Relaxed structures: Pm-3m ScPt(110) on Cmcm SrSn(001)

4 cells of ScPt(110) on 2 of SrSn(001), with [001] along [1-10]; the film is strained by +3.8% and −3.3% in the plane and +0.2% along its normal. The learned potential PET-MAD placed the film on the substrate, for up to three pairs of terminations. DFT then relaxed up to 6 Å on each side of the interface, with the rest of the substrate held and the rest of the film rigid, and the same atoms of each slab alone.

The interface (20 Pt, 20 Sc, 12 Sn and 12 Sr atoms), relaxed in r2SCAN+rVV10:
64
Lattice="-2.5354 6.0337 0 -7.6062 -6.0337 0 0 0 38.4" pbc="T T F"
Sr -7.604 -4.451 7.652
Sn -7.605 -0.861 7.657
Sn -2.534 -0.861 7.657
Sr -5.069 1.583 7.652
Sr -5.068 -1.688 9.955
Sn -7.607 0.861 9.982
Sn -2.536 0.861 9.982
Sr -2.533 4.346 9.955
Sr -7.606 -4.392 12.284
Sn -7.606 -0.956 12.284
Sn -2.535 -0.956 12.284
Sr -5.071 1.642 12.284
Sr -5.08 -1.673 14.522
Sr -2.543 4.379 14.534
Sn -7.602 0.881 14.58
Sn -2.523 0.917 14.553
Sn -7.617 -1.043 16.777
Sn -2.575 -0.941 16.787
Sr -5.078 1.592 16.837
Sr -7.597 -4.476 16.937
Sr -5.092 -1.799 18.945
Sr -2.644 4.339 18.916
Sn -7.419 0.751 19.206
Sn -2.674 0.939 19.166
Sc -4.732 1.979 21.273
Sc -7.768 -2.439 21.628
Pt -6.218 -0.26 21.615
Sc -9.107 0.546 21.575
Pt -1.542 1.338 21.648
Sc -3.192 -0.954 21.653
Pt -4.912 -3.156 21.751
Pt -3.046 4.221 21.859
Pt -4.137 0.619 23.643
Sc -6.804 1.286 23.847
Pt -7.134 -3.967 23.853
Sc -5.478 -1.708 23.894
Pt -8.415 -0.986 23.879
Sc -1.078 -0.217 23.929
Sc -2.37 2.707 23.888
Pt -5.163 3.509 23.914
Pt -4.767 -3.205 26.164
Sc -7.619 -2.451 26.164
Sc -3.182 -0.943 26.164
Pt -6.034 -0.189 26.164
Sc -8.887 0.566 26.164
Pt -1.597 1.32 26.164
Sc -4.45 2.074 26.164
Pt -2.865 4.337 26.164
Pt -6.997 -3.961 28.503
Sc -5.408 -1.7 28.454
Pt -8.264 -0.944 28.503
Sc -0.971 -0.192 28.454
Pt -3.827 0.565 28.503
Sc -6.675 1.317 28.454
Sc -2.239 2.825 28.454
Pt -5.095 3.582 28.503
Pt -4.776 -3.207 30.552
Pt -6.044 -0.19 30.552
Pt -1.607 1.318 30.552
Pt -2.875 4.335 30.552
Sc -7.627 -2.452 30.789
Sc -3.19 -0.944 30.789
Sc -8.895 0.565 30.789
Sc -4.457 2.073 30.789

The slab of Cmcm SrSn(001) alone (12 Sn and 12 Sr atoms), relaxed in r2SCAN+rVV10:
24
Lattice="-2.5354 6.0337 0 -7.6062 -6.0337 0 0 0 25.6" pbc="T T F"
Sr -7.604 -4.451 7.039
Sn -7.605 -0.861 7.044
Sn -2.534 -0.861 7.044
Sr -5.069 1.583 7.039
Sr -5.068 -1.688 9.342
Sr -2.533 4.346 9.342
Sn -7.607 0.861 9.369
Sn -2.536 0.861 9.369
Sr -7.606 -4.392 11.671
Sn -7.606 -0.956 11.671
Sn -2.535 -0.956 11.671
Sr -5.071 1.642 11.671
Sr -5.073 -1.637 13.973
Sn -7.607 0.9 13.956
Sn -2.537 0.9 13.956
Sr -2.537 4.397 13.973
Sr -7.607 -4.375 16.314
Sn -7.608 -0.884 16.261
Sn -2.538 -0.884 16.261
Sr -5.071 1.658 16.314
Sn -7.61 0.8 18.599
Sn -2.539 0.8 18.6
Sr -5.075 -1.621 18.656
Sr -2.54 4.413 18.656

The strained slab of Pm-3m ScPt(110) alone (20 Pt and 20 Sc atoms), relaxed in r2SCAN+rVV10:
40
Lattice="-2.5354 6.0337 0 -7.6062 -6.0337 0 0 0 22.4" pbc="T T F"
Sc -7.623 -2.464 6.586
Sc -3.187 -0.956 6.586
Sc -8.891 0.553 6.586
Sc -4.454 2.061 6.586
Pt -4.772 -3.218 6.827
Pt -6.04 -0.201 6.827
Pt -1.603 1.307 6.827
Pt -2.87 4.324 6.827
Pt -6.99 -3.972 8.87
Sc -5.406 -1.71 8.932
Pt -8.258 -0.956 8.87
Sc -0.969 -0.201 8.932
Pt -3.821 0.553 8.87
Sc -6.673 1.307 8.932
Sc -2.236 2.816 8.932
Pt -5.088 3.57 8.87
Pt -4.774 -3.22 11.2
Sc -7.626 -2.465 11.2
Sc -3.189 -0.957 11.2
Pt -6.041 -0.203 11.2
Sc -8.893 0.551 11.2
Pt -1.604 1.306 11.2
Sc -4.457 2.06 11.2
Pt -2.872 4.323 11.2
Pt -7.003 -3.975 13.539
Sc -5.415 -1.715 13.491
Pt -8.271 -0.958 13.539
Sc -0.978 -0.206 13.491
Pt -3.834 0.55 13.539
Sc -6.682 1.302 13.491
Sc -2.245 2.811 13.491
Pt -5.102 3.567 13.539
Pt -4.783 -3.222 15.589
Pt -6.051 -0.205 15.589
Pt -1.614 1.304 15.589
Pt -2.882 4.321 15.589
Sc -7.634 -2.467 15.825
Sc -3.197 -0.958 15.825
Sc -8.901 0.55 15.825
Sc -4.464 2.059 15.825
